Relaxed structures from a DFT study of the (201) twin boundary in C54 TiSi2

They can include metastable forms and reference structures, such as a clean host or a free molecule. Learned potentials proposed many of the starting structures, and made any amorphous part.

One form of the boundary (88 Si and 44 Ti atoms), relaxed in r2SCAN:
132
Lattice="8.228 0 0 4.114 8.8502 0 0 0 25.6407" pbc="T T T"
Ti 2.047 1.021 0.289
Si 4.822 1.018 0.27
Si 7.492 1.036 0.291
Si 5.443 7.483 0.855
Ti 8.228 7.485 0.861
Si 11.006 7.51 0.881
Ti 6.189 5.124 1.427
Si 8.964 5.129 1.44
Si 3.418 5.146 1.452
Si 2.805 2.78 2.011
Si 5.441 2.763 1.974
Ti 8.244 2.773 1.994
Si 0.702 0.352 2.528
Si 3.324 0.39 2.537
Ti 6.119 0.37 2.591
Si 6.865 6.828 3.159
Si 9.622 6.825 3.2
Ti 4.111 6.839 3.272
Si 4.882 4.466 3.744
Si 7.572 4.546 3.715
Ti 2.126 4.505 3.842
Si 6.851 2.239 4.139
Si 1.477 2.066 4.255
Ti 4.14 2.075 4.305
Si 7.477 0.017 4.687
Si 8.714 8.506 4.705
Ti 6.097 8.544 4.756
Si 5.497 6.12 5.578
Ti 8.226 6.158 5.683
Si 8.804 3.611 5.792
Si 10.938 6.021 5.947
Ti 6.196 3.665 6.007
Si 3.616 3.768 6.058
Ti 4.139 8.09 6.815
Si 9.787 8.193 6.765
Si 4.767 1.596 6.876
Si 6.747 8.036 7.031
Ti 2.055 1.732 7.139
Si 7.554 1.694 7.245
Si 2.543 4.081 8.117
Ti 8.154 4.119 8.067
Si 5.42 4.442 8.136
Ti 10.311 6.5 8.518
Si 7.648 6.491 8.567
Si 4.794 6.664 8.684
Ti 4.183 0.08 8.981
Si 6.939 0.041 9.079
Si 1.401 0.121 9.108
Si 3.451 2.4 9.622
Ti 6.168 2.414 9.55
Si 8.922 2.403 9.664
Ti 4.062 4.795 10.231
Si 6.873 4.777 10.294
Si 9.495 4.815 10.286
Si 3.384 7.188 10.849
Ti 6.187 7.198 10.829
Si 8.976 7.205 10.812
Si 2.793 0.704 11.383
Si 5.475 0.721 11.37
Ti 8.246 0.699 11.395
Si 4.835 3.085 11.942
Ti 2.057 3.06 11.961
Si 7.5 3.058 11.968
Ti 8.218 5.447 12.534
Si 5.435 5.461 12.532
Si 2.765 5.443 12.553
Si 4.85 7.814 13.111
Si 7.52 7.833 13.09
Ti 10.295 7.829 13.109
Si 1.336 1.34 13.701
Ti 4.114 1.365 13.682
Si 6.899 1.367 13.675
Ti 6.153 3.726 14.248
Si 3.378 3.721 14.26
Si 8.924 3.704 14.273
Ti 4.098 6.077 14.814
Si 6.901 6.087 14.794
Si 9.537 6.07 14.831
Si 11.64 8.498 15.349
Ti 6.223 8.48 15.412
Si 9.018 8.461 15.357
Si 2.72 2.026 16.021
Si 5.477 2.022 15.979
Ti 8.231 2.011 16.093
Si 4.77 4.304 16.535
Si 7.46 4.384 16.564
Ti 10.216 4.345 16.662
Si 5.491 6.611 16.959
Ti 8.202 6.776 17.125
Si 10.865 6.784 17.076
Si 3.628 0.344 17.526
Si 4.865 8.833 17.507
Ti 6.245 0.306 17.576
Si 6.845 2.731 18.398
Ti 4.116 2.693 18.504
Si 3.537 5.239 18.612
Si 1.404 2.829 18.767
Ti 6.146 5.185 18.828
Si 8.726 5.082 18.878
Si 2.555 0.657 19.585
Ti 8.203 0.76 19.636
Si 7.575 7.255 19.696
Si 5.594 0.814 19.851
Ti 10.287 7.118 19.96
Si 4.788 7.156 20.065
Ti 4.188 4.732 20.887
Si 9.799 4.77 20.938
Si 6.922 4.408 20.956
Ti 2.031 2.351 21.338
Si 4.694 2.359 21.388
Si 7.548 2.186 21.504
Ti 8.159 8.77 21.801
Si 10.941 8.729 21.928
Si 5.403 8.809 21.899
Ti 6.174 6.437 22.371
Si 8.891 6.451 22.443
Si 3.42 6.447 22.484
Si 2.847 4.036 23.106
Si 5.469 4.073 23.115
Ti 8.28 4.055 23.052
Si 3.366 1.645 23.633
Ti 6.155 1.652 23.649
Si 8.958 1.662 23.669
Si 6.867 8.129 24.191
Si 9.549 8.146 24.204
Ti 4.096 8.151 24.216
Si 4.842 5.792 24.789
Si 7.507 5.766 24.762
Ti 10.285 5.79 24.782
Ti 4.124 3.404 25.354
Si 6.907 3.389 25.352
Si 9.577 3.408 25.373

One form of the boundary (92 Si and 46 Ti atoms), relaxed in r2SCAN:
138
Lattice="8.228 0 0 4.114 8.8502 0 0 0 26.8178" pbc="T T T"
Ti 2.054 1.982 0.175
Si 4.832 2 0.184
Si 7.507 1.984 0.183
Ti 4.118 8.464 0.734
Si 6.887 8.461 0.726
Si 9.569 8.489 0.765
Si 3.405 6.071 1.289
Ti 6.191 6.089 1.314
Si 8.969 6.103 1.319
Ti 4.114 3.692 1.933
Si 6.893 3.717 1.889
Si 9.536 3.729 1.874
Si 3.401 1.308 2.474
Si 0.693 1.359 2.472
Ti 6.151 1.377 2.543
Si 11 7.815 2.997
Si 5.445 7.857 2.987
Ti 8.234 7.81 3.067
Si 4.813 5.481 3.535
Si 7.583 5.424 3.581
Ti 10.32 5.398 3.664
Si 2.648 2.994 4.06
Ti 8.24 3.102 4.24
Si 5.554 3.334 4.174
Si 7.526 0.619 4.732
Si 4.827 0.61 4.829
Ti 1.982 0.653 4.872
Si 6.754 7.066 5.139
Ti 4.107 7.089 5.182
Si 9.71 7.187 5.259
Si 3.582 2.234 6.147
Si 8.956 4.964 6.136
Ti 6.169 2.158 6.305
Ti 6.132 4.985 6.38
Si 8.755 2.227 6.499
Si 3.336 4.946 6.517
Si 5.52 7.33 7.287
Ti 8.201 7.295 7.302
Si 10.981 7.285 7.322
Si 7.498 0.723 7.885
Ti 2.118 0.835 7.885
Si 4.777 0.767 7.98
Ti 4.088 3.213 8.39
Si 6.785 3.404 8.446
Si 9.667 3.156 8.544
Ti 10.267 5.528 8.939
Si 4.813 5.57 8.934
Si 7.529 5.605 8.977
Ti 4.126 7.93 9.581
Si 9.59 7.925 9.606
Si 6.892 7.956 9.609
Ti 6.182 1.493 10.101
Si 0.72 1.454 10.161
Si 3.398 1.482 10.175
Ti 8.214 3.845 10.67
Si 2.8 3.858 10.744
Si 5.424 3.856 10.706
Si 3.381 6.212 11.294
Ti 6.156 6.214 11.282
Si 8.935 6.202 11.305
Si 5.457 8.586 11.891
Ti 8.23 8.584 11.883
Si 11.006 8.602 11.851
Si 4.836 2.115 12.426
Si 7.508 2.127 12.424
Ti 2.058 2.11 12.451
Ti 4.117 4.487 13.013
Si 6.889 4.486 13.002
Si 9.569 4.491 13.005
Si 7.51 6.85 13.593
Si 4.835 6.866 13.592
Ti 10.288 6.868 13.584
Si 5.455 0.39 14.135
Ti 8.224 0.386 14.143
Si 2.773 0.361 14.174
Si 3.373 2.747 14.727
Ti 6.151 2.761 14.723
Si 8.937 2.78 14.698
Si 2.806 5.121 15.283
Si 5.448 5.134 15.298
Ti 8.228 5.158 15.342
Si 8.941 7.542 15.883
Si 11.649 7.491 15.881
Ti 6.191 7.474 15.951
Si 1.342 1.036 16.405
Si 6.897 0.993 16.396
Ti 4.108 1.04 16.476
Si 7.529 3.369 16.944
Si 4.759 3.426 16.99
Ti 2.022 3.453 17.073
Si 9.694 5.856 17.469
Si 6.788 5.516 17.583
Ti 4.102 5.748 17.649
Si 4.816 8.231 18.141
Si 7.515 8.24 18.238
Ti 10.36 8.197 18.281
Si 5.588 1.784 18.548
Ti 8.235 1.761 18.591
Si 2.632 1.663 18.668
Si 3.386 3.886 19.545
Si 8.76 6.617 19.556
Ti 6.173 6.692 19.714
Ti 6.21 3.865 19.789
Si 9.006 3.904 19.926
Si 3.587 6.623 19.908
Si 6.822 1.52 20.696
Si 1.361 1.566 20.731
Ti 4.141 1.555 20.711
Ti 10.224 8.015 21.294
Si 4.844 8.127 21.294
Si 7.565 8.083 21.389
Ti 8.254 5.637 21.799
Si 5.557 5.447 21.855
Si 2.675 5.694 21.952
Ti 2.075 3.322 22.348
Si 7.529 3.28 22.343
Si 4.813 3.245 22.386
Si 2.752 0.926 23.015
Si 5.45 0.895 23.018
Ti 8.216 0.92 22.99
Ti 6.16 7.357 23.51
Si 8.944 7.368 23.584
Si 11.622 7.396 23.57
Ti 4.128 5.006 24.079
Si 6.918 4.994 24.115
Si 9.542 4.992 24.152
Si 3.407 2.648 24.714
Ti 6.186 2.636 24.691
Si 8.961 2.638 24.703
Si 1.336 0.248 25.26
Ti 4.112 0.266 25.292
Si 6.885 0.264 25.3
Si 4.834 6.724 25.833
Si 7.506 6.735 25.834
Ti 10.284 6.74 25.86
Si 2.773 4.359 26.414
Si 5.453 4.364 26.411
Ti 8.225 4.364 26.422

One form of the boundary (84 Si and 42 Ti atoms), relaxed in r2SCAN:
126
Lattice="8.228 0 0 4.114 8.8502 0 0 0 24.2726" pbc="T T T"
Si 1.727 0.501 0.548
Si 4.395 0.491 0.544
Ti 7.166 0.5 0.533
Si 6.441 6.948 1.099
Ti 9.237 6.945 1.104
Si 3.778 6.962 1.094
Ti 3.064 4.596 1.703
Si 5.836 4.598 1.707
Si 8.527 4.571 1.694
Si 3.822 2.217 2.241
Si 6.465 2.246 2.286
Ti 9.245 2.215 2.33
Si 4.363 8.673 2.807
Ti 7.156 8.689 2.812
Si 9.954 8.706 2.788
Si 7.883 6.309 3.338
Ti 5.115 6.318 3.431
Si 10.559 6.363 3.384
Si 4.388 3.959 4.02
Si 9.966 3.988 4.022
Ti 7.158 3.987 4.17
Si 7.81 1.504 4.483
Si 2.479 1.631 4.481
Ti 5.138 1.575 4.492
Si 8.455 8.072 4.976
Si 5.652 8.179 5.076
Ti 11.164 8.022 5.194
Si 3.671 5.679 5.676
Ti 9.259 5.843 5.663
Si 6.657 6.154 5.659
Si 5.658 3.313 6.219
Si 8.832 3.306 6.285
Ti 3.092 3.126 6.43
Si 4.599 0.941 6.775
Si 1.488 1.056 6.796
Ti 7.219 1.538 7.11
Ti 7.225 4.704 7.576
Si 4.599 4.795 7.692
Si 9.897 4.896 7.786
Ti 5.241 7.205 7.813
Si 10.718 7.251 7.819
Si 8.028 7.135 7.971
Ti 3.093 0.606 8.712
Si 5.711 0.584 8.817
Si 0.486 0.504 8.926
Ti 9.267 2.942 9.183
Si 3.738 2.957 9.266
Si 6.518 3.03 9.275
Ti 3.105 5.399 9.777
Si 8.504 5.354 9.826
Si 5.898 5.453 9.792
Si 6.536 7.74 10.409
Ti 9.297 7.678 10.392
Si 3.78 7.694 10.454
Ti 7.227 1.232 10.935
Si 4.423 1.221 10.993
Si 1.807 1.282 10.988
Si 2.37 3.645 11.521
Ti 5.16 3.63 11.487
Si 7.961 3.616 11.525
Si 4.45 5.981 12.134
Ti 7.211 5.98 12.121
Si 9.991 5.979 12.127
Si 10.615 8.349 12.684
Ti 5.176 8.35 12.669
Si 7.947 8.359 12.68
Ti 3.105 1.905 13.241
Si 5.901 1.902 13.235
Si 8.564 1.888 13.23
Si 3.815 4.28 13.831
Si 6.506 4.252 13.843
Ti 9.278 4.255 13.84
Si 5.877 6.604 14.423
Si 8.52 6.633 14.378
Ti 3.097 6.635 14.467
Si 2.388 0.144 14.925
Ti 5.186 0.161 14.949
Si 7.979 0.177 14.943
Si 1.783 2.487 15.52
Si 4.459 2.541 15.474
Ti 7.227 2.533 15.568
Si 2.376 4.862 16.158
Si 7.954 4.891 16.157
Ti 5.184 4.863 16.307
Si 9.863 7.219 16.618
Si 4.532 7.346 16.619
Ti 7.204 7.275 16.628
Si 3.887 0.778 17.112
Si 6.69 0.671 17.212
Ti 1.178 0.828 17.33
Si 5.685 2.696 17.795
Ti 3.083 3.007 17.8
Si 8.671 3.171 17.813
Si 3.51 5.544 18.421
Si 6.684 5.538 18.356
Ti 9.25 5.724 18.567
Si 10.854 7.794 18.933
Si 7.743 7.909 18.912
Ti 5.123 7.312 19.247
Ti 5.117 4.146 19.712
Si 7.743 4.056 19.829
Ti 7.101 1.645 19.949
Si 2.445 3.955 19.922
Si 1.624 1.599 19.955
Si 4.314 1.715 20.107
Ti 9.249 8.244 20.848
Si 6.631 8.266 20.954
Si 11.856 8.346 21.062
Ti 3.075 5.908 21.319
Si 5.824 5.82 21.412
Si 8.604 5.893 21.402
Si 6.444 3.397 21.928
Ti 9.237 3.451 21.914
Si 3.838 3.497 21.963
Si 5.806 1.11 22.545
Ti 3.045 1.172 22.528
Si 8.562 1.156 22.59
Ti 5.115 7.618 23.071
Si 7.919 7.629 23.13
Si 10.535 7.568 23.125
Ti 7.182 5.221 23.623
Si 4.381 5.234 23.661
Si 9.972 5.205 23.657
Si 2.351 2.871 24.263
Ti 5.131 2.87 24.257
Si 7.892 2.869 24.27

One form of the boundary (84 Si and 42 Ti atoms), relaxed in r2SCAN:
126
Lattice="8.228 0 0 4.114 8.8502 0 0 0 24.2662" pbc="T T T"
Si 3.852 7.143 0.498
Si 6.498 7.166 0.509
Ti 9.31 7.151 0.544
Ti 3.118 4.782 1.116
Si 5.914 4.777 1.107
Si 8.577 4.774 1.145
Si 3.86 2.422 1.682
Si 6.508 2.431 1.715
Ti 9.298 2.395 1.748
Ti 3.109 0.071 2.208
Si 5.811 0.085 2.207
Si 4.548 8.816 2.159
Ti 5.189 6.467 2.759
Si 7.971 6.569 2.792
Si 10.595 6.565 2.82
Si 10 4.19 3.437
Si 4.388 4.176 3.456
Ti 7.196 4.151 3.592
Si 7.812 1.644 3.848
Ti 5.127 1.765 3.954
Si 2.506 1.855 3.972
Si 7.945 8.377 4.596
Ti 5.143 8.462 4.75
Si 3.675 6.195 4.83
Si 10.513 8.477 4.817
Si 6.606 6.335 4.929
Ti 9.258 6.088 5.074
Si 5.555 3.638 5.661
Si 8.781 3.612 5.674
Ti 3.066 3.692 5.864
Si 1.587 1.556 6.227
Si 4.453 1.444 6.308
Ti 7.161 1.689 6.352
Ti 7.143 4.865 7.029
Si 5.822 7.288 7.006
Ti 11.263 7.282 7.058
Si 9.698 5.148 7.35
Si 4.637 5.248 7.277
Si 8.419 7.22 7.304
Si 5.708 0.43 8.05
Si 0.396 0.32 8.06
Ti 3.015 0.447 8.08
Ti 9.217 2.825 8.511
Si 3.723 2.782 8.704
Si 6.511 2.926 8.661
Ti 3.065 5.112 9.261
Si 5.82 5.235 9.317
Si 8.368 5.233 9.309
Si 3.712 7.485 9.811
Ti 9.262 7.561 9.793
Si 6.524 7.61 9.89
Ti 7.146 1.042 10.312
Si 4.363 1.041 10.373
Si 1.682 1.089 10.352
Ti 5.107 3.407 10.923
Si 7.883 3.422 10.925
Si 2.307 3.425 10.959
Si 9.961 5.805 11.528
Si 4.371 5.787 11.562
Ti 7.161 5.8 11.551
Ti 5.1 8.177 12.102
Si 7.92 8.177 12.092
Si 10.546 8.171 12.076
Si 5.844 1.684 12.642
Si 8.49 1.707 12.631
Ti 3.032 1.699 12.678
Si 6.428 4.073 13.24
Ti 9.224 4.068 13.249
Si 3.765 4.076 13.278
Si 5.834 6.419 13.848
Si 8.482 6.428 13.815
Ti 3.044 6.456 13.881
Si 7.794 0.034 14.292
Si 6.531 8.765 14.34
Ti 9.233 8.779 14.341
Si 4.371 2.282 14.925
Ti 7.153 2.383 14.892
Si 1.747 2.285 14.954
Si 2.342 4.66 15.57
Si 7.954 4.674 15.59
Ti 5.146 4.699 15.725
Si 4.53 7.207 15.981
Si 9.836 6.995 16.105
Ti 7.215 7.085 16.088
Si 4.397 0.473 16.729
Ti 7.199 0.388 16.883
Si 1.829 0.373 16.951
Si 8.667 2.655 16.963
Si 5.736 2.515 17.062
Ti 3.084 2.762 17.207
Si 3.561 5.238 17.807
Si 6.787 5.212 17.794
Ti 9.276 5.158 17.997
Si 10.755 7.295 18.36
Si 7.889 7.407 18.441
Ti 5.181 7.161 18.485
Si 6.52 1.563 19.139
Ti 1.079 1.569 19.191
Ti 5.199 3.985 19.162
Si 3.923 1.63 19.437
Si 7.705 3.602 19.41
Si 2.644 3.702 19.483
Si 6.634 8.42 20.183
Ti 9.327 8.403 20.213
Si 11.946 8.53 20.194
Ti 3.125 6.025 20.645
Si 5.831 5.924 20.794
Si 8.619 6.068 20.837
Si 3.974 3.617 21.442
Si 6.522 3.615 21.45
Ti 9.277 3.738 21.394
Ti 3.08 1.29 21.926
Si 8.63 1.365 21.944
Si 5.818 1.24 22.023
Ti 5.196 7.808 22.445
Si 7.979 7.809 22.507
Si 10.66 7.761 22.485
Si 4.459 5.428 23.058
Ti 7.235 5.444 23.056
Si 10.035 5.425 23.092
Si 2.381 3.045 23.661
Ti 5.181 3.05 23.684
Si 7.971 3.063 23.695
Si 1.796 0.679 24.209
Si 4.422 0.673 24.225
Ti 7.242 0.673 24.235

The cleaved cell (88 Si and 44 Ti atoms), relaxed in r2SCAN:
132
Lattice="8.228 0 0 4.114 8.8502 0 0 0 38.6407" pbc="T T F"
Ti 4.046 8.295 6.996
Si 5.807 0.199 7.226
Si 7.681 1.851 7.409
Si 6.433 8.02 7.4
Ti 1.997 1.765 7.523
Si 4.504 2.192 7.549
Si 5.826 4.17 7.867
Si 4.446 6.059 7.997
Ti 8.337 4.123 8.073
Si 2.65 4.19 8.051
Si 7.686 6.459 8.639
Ti 10.247 6.605 8.554
Ti 4.08 0.083 9.168
Si 1.196 0.147 9.267
Si 11.086 8.826 9.34
Ti 6.137 2.404 9.709
Si 3.331 2.438 9.801
Si 8.958 2.437 9.81
Ti 4.18 4.776 10.231
Si 6.908 4.762 10.289
Si 9.605 4.825 10.335
Si 3.425 7.088 10.924
Ti 6.201 7.136 10.859
Si 8.958 7.187 10.898
Si 2.787 0.674 11.514
Si 5.43 0.708 11.498
Ti 8.231 0.666 11.512
Si 4.833 3.08 12.042
Ti 2.033 3.057 12.08
Si 7.485 3.056 12.052
Si 2.781 5.418 12.637
Si 5.477 5.442 12.605
Ti 8.242 5.426 12.617
Si 4.878 7.782 13.191
Si 7.538 7.804 13.184
Ti 10.315 7.798 13.192
Si 1.327 1.32 13.811
Ti 4.109 1.346 13.783
Si 6.895 1.347 13.771
Ti 6.155 3.711 14.338
Si 3.382 3.706 14.355
Si 8.918 3.684 14.37
Si 9.556 6.048 14.914
Ti 4.119 6.054 14.895
Si 6.922 6.063 14.883
Si 9.037 8.434 15.444
Si 11.65 8.473 15.436
Ti 6.23 8.453 15.497
Si 2.727 2.002 16.114
Si 5.472 1.998 16.066
Ti 8.236 1.988 16.191
Si 4.778 4.286 16.625
Si 7.466 4.365 16.653
Ti 10.224 4.324 16.755
Si 5.5 6.587 17.048
Ti 8.215 6.752 17.216
Si 10.874 6.763 17.161
Si 3.639 0.321 17.614
Si 4.876 8.808 17.599
Ti 6.253 0.285 17.664
Si 6.85 2.708 18.489
Ti 4.122 2.671 18.589
Si 3.548 5.22 18.701
Si 1.408 2.805 18.851
Ti 6.155 5.162 18.917
Si 8.736 5.059 18.97
Si 2.565 0.634 19.671
Ti 8.212 0.737 19.724
Si 7.579 7.23 19.79
Si 5.605 0.795 19.94
Ti 10.293 7.096 20.052
Si 4.793 7.133 20.152
Si 6.933 4.383 21.041
Ti 4.196 4.71 20.977
Si 9.81 4.746 21.027
Ti 2.044 2.326 21.425
Si 4.703 2.338 21.479
Si 7.557 2.162 21.593
Ti 8.167 8.75 21.885
Si 10.949 8.711 22.015
Si 5.409 8.79 21.988
Ti 6.179 6.413 22.45
Si 8.898 6.427 22.526
Si 3.415 6.423 22.575
Ti 8.287 4.028 23.144
Si 2.866 4.009 23.196
Si 5.479 4.048 23.205
Si 3.385 1.623 23.726
Ti 6.176 1.629 23.746
Si 8.979 1.638 23.758
Ti 4.098 8.136 24.302
Si 6.861 8.109 24.271
Si 9.553 8.131 24.286
Si 7.498 5.745 24.83
Si 4.838 5.772 24.87
Ti 10.28 5.771 24.858
Ti 4.144 3.373 25.449
Si 6.935 3.357 25.45
Si 9.595 3.379 25.457
Ti 2.071 1.001 26.024
Si 4.838 0.993 26.004
Si 7.534 1.017 26.036
Si 5.428 7.481 26.588
Ti 8.204 7.482 26.561
Si 11.004 7.505 26.599
Si 3.373 5.133 27.143
Ti 6.174 5.091 27.129
Si 8.958 5.099 27.126
Si 5.482 2.663 27.716
Si 2.787 2.762 27.743
Ti 8.258 2.711 27.781
Si 3.434 0.399 28.305
Si 0.737 0.337 28.352
Ti 6.237 0.351 28.41
Si 6.901 6.862 28.831
Si 9.502 6.863 28.839
Ti 4.08 6.829 28.931
Si 4.915 4.401 29.3
Si 7.367 4.572 29.373
Ti 10.251 4.508 29.472
Si 1.515 2.034 30.002
Ti 4.076 2.18 30.086
Si 6.503 1.634 30.644
Ti 6.28 8.548 30.568
Si 8.821 8.615 30.589
Si 11.997 8.595 30.774
Ti 8.168 6.19 31.118
Si 10.675 6.617 31.091
Si 8.49 3.595 31.241
Si 5.624 6.276 31.231
Si 3.75 4.624 31.415
Ti 6.103 3.87 31.645
